Relaxed crystal structures

MgNbPt2 (Fm-3m), relaxed in r2SCAN:
{"group": "Fm-3m", "cell": {"a": 6.404}, "sites": [["Mg", "4a", 0, 0, 0], ["Nb", "4b", 0.5, 0.5, 0.5], ["Pt", "8c", 0.25, 0.25, 0.25]]}

Nb4NiSn2 (I4/mcm), relaxed in r2SCAN:
{"group": "I4/mcm", "cell": {"a": 10.712, "c": 4.714}, "sites": [["Nb", "16k", 0.0793, 0.2027, 0], ["Ni", "4a", 0, 0, 0.25], ["Sn", "8h", 0.1445, 0.6445, 0]]}
